Relaxed surfaces of BaLa3Y2ScHfO12 (P-1)

Miller indices refer to the conventional cell with roughly a = 11.7 Å, b = 6.0 Å, c = 8.4 Å, alpha = 90.1°, beta = 89.8°, gamma = 90.1°. A slab's termination, or an adsorbate's site, needn't be the most stable one. Unless it was free, the lattice is the bulk crystal's, which may come from another functional.

A (21-2) slab (8 Ba, 8 Hf, 24 La, 96 O, 8 Sc and 16 Y atoms), relaxed in r2SCAN:
160
Lattice="14.4238 0 0 -4.8524 13.7542 0 0 0 27.1882" pbc="T T F"
O 5.479 3.808 8.114
O 10.125 0.033 8.202
O 11.303 5.152 8.235
O 10.548 10.898 8.19
O 6.169 8.029 8.32
O 1.722 1.551 8.426
O 0.421 7.211 8.411
O 1.677 11.888 8.391
O 3.264 8.028 8.614
O 13.39 0.791 8.7
Ba 10.715 2.533 8.896
Ba 8.35 9.381 8.945
Y 7.028 2.554 9.018
O 8.509 4.167 9.04
La 3.652 2.711 9.113
La -3.774 12.941 9.072
Y 7.003 12.96 9.113
La 6.087 5.835 9.163
Sc 9.763 5.882 9.248
Y 2.185 6.197 9.225
La 1.193 9.367 9.232
Y -2.536 9.515 9.155
O 5.352 1.008 9.277
Hf 0.101 2.358 9.345
La -1.299 5.869 9.315
O 10.397 7.863 9.286
Hf 4.807 9.132 9.271
O 5.814 10.962 9.259
Sc 0.12 12.704 9.284
La 3.629 12.657 9.334
O -0.741 10.759 9.371
O 1.104 4.203 9.482
O 12.9 3.42 10.102
O 3.217 10.245 10.224
O 3.995 5.197 10.256
O 7.981 6.59 10.33
O 8.233 1.183 10.356
O -1.826 13.195 10.375
O -1.462 7.926 10.55
O 8.826 12.146 10.452
O 11.211 0.116 10.922
O 6.145 3.332 10.898
O 10.736 5.588 10.985
O 1.652 7.217 11.026
O 5.345 8.389 11.018
O 0.56 1.59 11.085
O -3.211 10.259 11.122
O 0.928 12.516 11.085
O 3.444 2.598 11.476
O 8.488 9.375 11.604
La 6.017 0.991 11.913
La 10.762 7.814 11.864
Sc 9.523 0.784 12.029
Ba 8.369 4.292 11.993
La -1.181 11.33 11.979
O 3.898 12.608 11.972
Y 2.382 0.72 12.145
Y 12.017 4.132 12.058
Hf 4.647 4.218 12.081
Y 7.197 7.616 12.138
Sc -0.1 7.684 12.107
O 0.553 9.682 12.05
Y 2.338 11.084 12.106
Hf 9.53 11.065 12.121
O 10.385 2.69 12.242
Ba 5.862 10.919 12.188
La 13.058 0.509 12.29
O -0.673 5.572 12.252
La 1.044 3.937 12.356
La 3.546 7.501 12.435
O 5.763 5.886 12.477
O -3.699 12.701 12.743
O 3.023 5.059 13.103
O 8.021 11.983 13.181
O 7.89 1.372 13.258
O 13.265 2.688 13.27
O -0.72 13.748 13.292
O -1.806 8.015 13.374
O 3.473 9.674 13.416
O 8.909 6.907 13.474
O 5.368 3.15 13.714
O 10.804 0.383 13.772
O 1.659 2.042 13.814
O 1.012 7.369 13.918
O 6.387 8.685 13.93
O 10.144 10.063 13.896
O 1.404 11.829 14.007
O 11.254 4.998 14.086
O -1.3 11.111 14.445
O 8.514 4.171 14.712
La 10.73 2.557 14.753
La -1.191 6.121 14.832
O 0.526 4.485 14.936
O 3.892 7.367 14.946
La 1.219 9.548 14.898
Y -2.528 9.338 15.043
Ba 3.563 12.893 15
O 13.724 0.376 15.138
Sc -0.047 2.373 15.081
Y 7.08 2.441 15.05
Hf 9.63 5.84 15.107
Y 2.26 5.925 15.13
Hf -0.105 12.747 15.067
Y 7.086 12.727 15.082
Ba 5.908 5.766 15.195
Sc 4.754 9.273 15.159
O 5.527 11.204 15.216
La -3.819 12.481 15.209
La 3.515 2.243 15.324
La 8.259 9.067 15.275
O 5.788 0.682 15.584
O 10.833 7.46 15.712
O -0.707 8.467 16.103
O 8.496 11.296 16.103
O -1.788 13.552 16.066
O 8.932 1.668 16.17
O 12.625 2.841 16.162
O 3.541 4.47 16.203
O 8.132 6.725 16.29
O 3.066 9.941 16.266
O 1.315 2.131 16.638
O 0.599 11.665 16.736
O 6.044 8.874 16.832
O -3.174 10.616 16.813
O 6.296 3.467 16.858
O 10.282 4.86 16.932
O 6.207 13.566 16.964
O 1.377 6.637 17.087
O -1.25 5.854 17.706
Hf -0.248 7.699 17.844
O -4.259 13.053 17.817
Hf 9.47 0.926 17.917
O 3.88 2.195 17.902
La 1.152 4.188 17.873
Sc 4.514 4.175 17.94
O 8.924 9.049 17.911
Sc 9.305 11.108 17.904
La 5.795 11.154 17.854
O 3.611 12.85 17.929
Y 2.389 0.542 18.034
La 13.083 0.69 17.956
Y 12.092 3.86 17.963
La 8.189 4.223 18.025
O 5.768 5.89 18.148
La 10.625 7.346 18.076
La -1.226 10.871 18.116
Y 2.422 10.852 18.075
Ba 5.927 0.676 18.243
Y 7.249 7.503 18.17
Ba 3.561 7.524 18.292
O 0.887 9.267 18.488
O 11.013 2.029 18.574
O -0.567 2.846 18.778
O -1.869 8.506 18.762
O 7.747 11.924 18.797
O 8.107 2.028 18.868
O 2.974 4.905 18.953
O 4.151 10.024 18.987
O -1.123 12.914 18.998
O 8.798 6.25 19.074

A (212) slab (8 Ba, 8 Hf, 24 La, 96 O, 8 Sc and 16 Y atoms), relaxed in r2SCAN:
160
Lattice="14.3708 0 0 4.8167 13.7662 0 0 0 27.2726" pbc="T T F"
O 8.821 4.043 8.216
O 13.899 7.002 8.242
O 4.304 0.317 8.321
O 8.12 8.307 8.27
O 4.279 10.631 8.349
O 12.694 12.101 8.263
O 13.141 1.289 8.425
O 3.169 5.046 8.423
O 15.724 11.509 8.654
Ba 13.156 9.661 8.868
Ba 10.763 2.607 9.048
O 6.099 4.657 8.977
Y 7.279 2.849 9.133
O 11.002 8.15 9.1
La 6.089 9.42 9.137
La 17.832 12.812 9.129
Y 7.402 13.161 9.132
La 8.269 6.007 9.216
Y 12.161 6.213 9.223
Y 16.841 9.714 9.178
O 1.658 1.462 9.251
La 3.522 2.937 9.35
Hf 9.437 9.412 9.29
O 7.973 10.983 9.271
Sc 14.262 12.831 9.263
La 10.982 13.174 9.283
O 8.319 0.87 9.403
O 12.945 4.094 9.438
Sc 4.666 5.982 9.418
La 15.685 6.277 9.357
Hf 14.292 2.528 9.452
O 3.47 7.754 9.641
O 6.244 7.163 10.156
O 10.688 10.869 10.209
O 15.618 4.027 10.259
O 5.495 1.991 10.421
O 15.159 8.701 10.388
O 15.959 13.677 10.391
O 10.333 5.514 10.454
O 5.431 12.645 10.476
O 8.007 3.557 11.041
O 8.755 8.81 11.006
O 13.709 11.924 10.961
O 4.144 4.958 11.062
O 13.195 6.564 11.13
O 17.488 10.589 11.062
O 8.271 13.413 11.101
O 13.817 1.923 11.25
O 6.028 9.775 11.469
O 10.946 2.871 11.673
O 11.041 13.349 11.937
La 8.299 11.108 12.029
La 1.328 0.602 12.129
Hf 4.774 1.014 12.106
Ba 8.378 1.121 12.139
O 3.099 2.323 12.058
La 12.975 4.3 12.072
Sc 9.593 4.414 12.112
O 16.037 6.581 12.097
Y 7.011 7.848 12.134
La 3.468 8.166 12.135
Sc 4.793 11.334 12.137
Y 11.905 11.262 12.095
Y 11.954 0.986 12.15
Y 2.292 4.412 12.205
La 6.129 4.455 12.246
Ba 10.759 7.678 12.186
Hf 14.402 7.937 12.167
La 15.591 11.542 12.245
O 8.143 5.974 12.404
O 12.874 9.265 12.454
O 17.979 12.946 12.79
O 15.728 9.259 13.137
O 5.257 6.976 13.233
O 6.453 12.068 13.185
O 5.9 2.276 13.311
O 11.186 5.16 13.362
O 10.179 10.673 13.389
O 15.216 13.73 13.407
O 14.876 4.028 13.539
O 4.212 10.009 13.733
O 3.872 0.307 13.866
O 8.909 3.364 13.884
O 7.902 8.877 13.911
O 13.831 7.061 14.039
O 13.188 11.761 13.962
O 12.635 1.969 14.087
O 3.36 4.778 14.136
O 1.109 1.091 14.482
O 6.214 4.772 14.819
O 10.945 8.063 14.869
La 3.497 2.495 15.027
La 12.959 9.582 15.027
Sc 14.295 2.703 15.135
La 15.62 5.871 15.138
Hf 4.686 6.1 15.106
Y 12.077 6.189 15.139
Ba 8.329 6.359 15.086
Y 16.796 9.625 15.068
Ba 10.71 12.916 15.133
Y 7.134 13.051 15.122
La 17.76 13.435 15.144
Y 7.183 2.775 15.178
La 10.789 2.929 15.243
O 3.051 7.456 15.175
Sc 9.495 9.623 15.16
La 6.113 9.737 15.2
O 15.989 11.714 15.214
Hf 14.314 13.023 15.167
O 8.047 0.688 15.336
O 8.142 11.166 15.599
O 13.06 4.262 15.803
O 5.271 12.114 16.022
O 5.893 7.473 16.143
O 10.817 0.624 16.172
O 1.6 3.448 16.211
O 14.944 9.079 16.211
O 11.081 10.48 16.232
O 5.379 2.113 16.312
O 10.333 5.227 16.267
O 13.657 1.392 16.796
O 8.755 8.523 16.818
O 3.129 0.36 16.882
O 3.929 5.336 16.884
O 13.593 12.046 16.852
O 17.841 10.01 17.013
O 8.4 3.168 17.063
O 12.844 6.874 17.116
O 15.618 6.283 17.632
O 6.143 9.943 17.835
Hf 4.796 11.509 17.82
La 3.403 7.76 17.916
Sc 14.422 8.055 17.854
La 15.566 11.1 17.923
O 10.769 13.167 17.87
La 8.106 0.863 17.99
Sc 4.826 1.206 18.009
O 11.115 3.054 18.002
Hf 9.651 4.626 17.983
Y 6.927 7.824 18.049
O 17.429 12.575 18.022
Y 11.686 0.876 18.141
La 1.256 1.225 18.143
Y 2.247 4.323 18.094
La 12.999 4.617 18.136
La 10.819 8.03 18.056
Y 11.809 11.188 18.14
O 8.086 5.887 18.173
Ba 8.325 11.43 18.225
O 12.989 9.38 18.295
Ba 5.932 4.376 18.404
O 3.364 2.528 18.618
O 15.919 8.991 18.85
O 5.947 12.748 18.848
O 14.809 3.406 18.924
O 6.394 1.936 19.009
O 10.968 5.73 19.002
O 5.189 7.036 19.03
O 14.784 13.72 18.951
O 10.267 9.994 19.056

A (-212) slab (8 Ba, 8 Hf, 24 La, 96 O, 8 Sc and 16 Y atoms), relaxed in r2SCAN:
160
Lattice="14.4238 0 0 -4.8614 13.7505 0 0 0 27.4003" pbc="T T F"
O -0.691 13.612 8.226
O -0.788 2.885 8.319
O 3.36 5.532 8.344
O 8.832 6.431 8.356
O -1.817 8.621 8.434
O 4.259 10.015 8.361
O 7.88 11.958 8.44
O 7.808 1.942 8.574
O 10.468 2.81 8.718
O 1.131 9.425 8.881
Ba -1.113 11.169 8.974
La 8.599 4.223 9.117
Y 2.584 0.859 9.249
Ba 1.155 4.498 9.206
Y 2.511 11.065 9.218
O -4.024 13.167 9.239
La 5.96 0.808 9.295
Y 12.12 4.085 9.298
La 10.848 7.522 9.26
Y 7.38 7.73 9.313
La 3.546 7.863 9.281
La 13.37 0.944 9.35
Sc 9.519 1.132 9.372
O 4.107 2.613 9.355
Hf 4.694 4.584 9.425
Sc -0.168 7.928 9.369
O 9.079 9.275 9.435
La 5.843 11.436 9.419
O 5.589 6.519 9.501
Hf 9.431 11.292 9.459
O 3.74 12.975 9.605
O -1.222 6.039 9.658
O 11.292 0.122 10.175
O 1.594 6.983 10.285
O 6.541 4.064 10.443
O 0.94 12.159 10.429
O 1.113 2.153 10.527
O 10.387 5.082 10.491
O 6.275 9.354 10.611
O -3.218 10.881 10.579
O 3.353 10.089 10.947
O 12.704 2.986 11.06
O 3.855 4.908 11.138
O -0.804 8.504 11.146
O -1.621 13.749 11.096
O 9.044 1.845 11.162
O 8.569 11.61 11.18
O 7.97 6.98 11.259
O 10.733 7.807 11.611
O 6.056 0.951 11.717
O 0.624 4.649 12.14
La 8.518 9.269 12.14
O 5.406 11.685 12.055
La -3.519 12.795 12.149
Ba 3.678 2.523 12.234
Hf 0.033 2.655 12.206
Y 7.258 2.765 12.181
La 5.991 5.948 12.21
Sc 9.693 6.112 12.238
Y 2.347 6.152 12.233
La -1.151 6.342 12.201
O 4.158 7.638 12.178
Y -2.413 9.569 12.182
Hf 4.907 9.605 12.196
Sc 0.029 12.967 12.191
Y 7.145 13.048 12.208
La 3.495 13.228 12.17
O 13.857 0.596 12.254
Ba 1.187 9.721 12.276
La 10.762 2.943 12.482
O -1.133 11.285 12.788
O 8.619 4.435 12.86
O 11.402 5.301 13.228
O 1.718 12.298 13.307
O 10.965 0.759 13.514
O 5.726 3.659 13.465
O 0.951 7.348 13.467
O 6.55 9.189 13.452
O 10.287 10.237 13.473
O 1.482 2.236 13.592
O 8.227 1.466 13.808
O 3.983 0.043 13.935
O 13.168 2.942 13.886
O 8.984 7.215 13.928
O -1.702 8.263 13.948
O 3.897 10.105 13.933
O 3.13 5.154 14.094
O 7.869 12.152 14.173
O -3.771 13.018 14.541
O 5.981 6.167 14.613
La 13.371 0.759 14.919
O 10.277 3.106 15.146
Ba 3.661 7.731 15.124
Y 2.452 0.936 15.219
Hf 9.677 1.047 15.195
Ba 6.032 1.179 15.166
La 1.353 4.224 15.23
Y 12.127 4.404 15.193
Sc 4.819 4.486 15.21
Hf -0.059 7.848 15.204
Y 7.261 7.883 15.218
O 0.69 9.814 15.222
La 5.999 11.11 15.2
Y 2.501 11.301 15.168
Sc 9.579 11.34 15.162
La -1.143 11.504 15.19
La 8.367 4.657 15.252
O -0.558 5.767 15.346
La 10.754 8.183 15.26
O 4.224 12.803 15.261
O 3.653 2.751 15.683
O 8.538 9.645 15.789
O -3.122 10.472 16.142
O 0.665 1.857 16.238
O 10.703 5.842 16.221
O 11.429 0.715 16.34
O 6.469 3.703 16.305
O 5.652 8.948 16.254
O 0.993 12.544 16.263
O 1.495 7.364 16.454
O 8.066 6.571 16.821
O -1.428 8.099 16.79
O 8.596 1.549 16.873
O 8.885 12.371 16.909
O 3.908 5.293 16.971
O -1.693 13.388 16.957
O 3.254 10.469 17.115
O 12.841 3.58 17.225
O 6.07 11.413 17.743
O 1.108 4.477 17.796
Hf 9.841 6.16 17.942
O -0.741 10.933 17.9
O 5.602 1.089 18.045
Sc 0.19 2.57 18.028
La 10.763 2.758 18.05
La -0.995 6.016 17.982
O 10.193 8.178 17.965
Sc 5.016 9.524 18.032
Hf 0.154 12.869 17.976
La 3.749 2.893 18.105
La 1.302 9.589 18.119
Y -2.532 9.722 18.087
La 8.424 9.93 18.141
Y 7.151 13.367 18.102
Y 7.125 2.843 18.151
O 8.872 4.285 18.161
Y 2.337 6.388 18.182
Ba 3.693 12.954 18.194
La -3.751 13.229 18.284
Ba 5.961 6.283 18.426
O 3.717 8.027 18.519
O 13.665 0.892 18.682
O 1.901 1.759 18.826
O 11.391 5.494 18.96
O 0.589 7.437 19.039
O 6.665 8.832 18.966
O 10.439 11.022 19.045
O 10.497 0.817 19.082
O 1.488 11.92 19.057
O 5.539 3.84 19.175

A (010) slab (4 Ba, 4 Hf, 12 La, 48 O, 4 Sc and 8 Y atoms), relaxed in r2SCAN with the first 32 atoms held:
80
Lattice="8.3471 0 0 0.0457 11.7306 0 0 0 27.461" pbc="T T F"
O 2.048 6.569 12.03
La 6.362 8.801 12.043
La 6.341 2.814 12.064
O 2.032 0.602 12.222
Sc 0.023 5.861 12.289
Y 4.197 5.861 12.289
Sc 0.046 11.726 12.289
Y 4.22 11.726 12.289
O 6.361 11.12 12.356
La 2.032 2.921 12.535
O 6.345 5.152 12.548
La 2.052 8.908 12.514
O 7.859 7.558 13.407
O 7.957 1.743 13.478
O 4.791 7.632 13.532
O 4.618 1.86 13.581
O 0.472 10.407 13.88
O 3.798 10.296 13.984
O 0.461 4.819 14.087
O 3.793 4.727 14.186
La 6.325 5.984 14.95
O 2.182 2.565 15
O 2.216 8.079 14.989
Ba 6.308 0.003 15.117
Hf 4.191 2.993 15.299
Y 8.335 2.979 15.297
Y 0.059 8.74 15.261
Hf 4.203 8.726 15.259
Ba 2.086 11.716 15.441
O 6.178 3.64 15.569
La 2.068 5.734 15.608
O 6.211 9.154 15.558
O 0.12 10.728 8.227
O 4.049 10.491 8.319
O 0.105 5.129 8.462
O 4.063 4.963 8.555
Ba 6.284 11.66 8.89
O 2.231 2.636 8.996
O 2.239 8.131 9.096
La 6.316 5.894 9.185
Y 0.113 8.919 9.237
Ba 2.04 0.048 9.338
Y 0.089 3.107 9.339
Hf 4.132 8.906 9.408
O 6.205 8.959 9.384
Hf 4.1 3.184 9.486
O 6.203 3.515 9.572
La 2.045 5.874 9.56
O 4.566 1.43 10.521
O 4.626 7.056 10.47
O 7.944 1.36 10.638
O 7.883 7.004 10.584
O 3.83 9.836 11.113
O 0.425 9.94 11.121
O 3.642 4.045 11.174
O 0.517 4.146 11.176
O 4.567 6.94 16.329
O 8.021 6.832 16.359
O 4.504 1.321 16.476
O 8.016 1.221 16.576
O 3.78 9.903 16.944
O 3.62 4.124 17.017
O 0.509 4.157 17.216
O 0.397 9.98 17.152
O 2.061 6.405 18.048
Sc 8.283 6.012 18.143
La 6.344 8.866 18.095
Sc 8.286 0.151 18.199
La 6.347 2.933 18.175
Y 4.292 5.995 18.239
Y 4.241 0.144 18.255
O 2.029 0.353 18.307
La 2.036 2.722 18.435
La 2.066 8.699 18.413
O 6.378 5.252 18.5
O 6.382 11.153 18.471
O 8.211 7.826 19.041
O 4.309 2.129 19.15
O 4.318 7.999 19.072
O 8.195 1.957 19.176
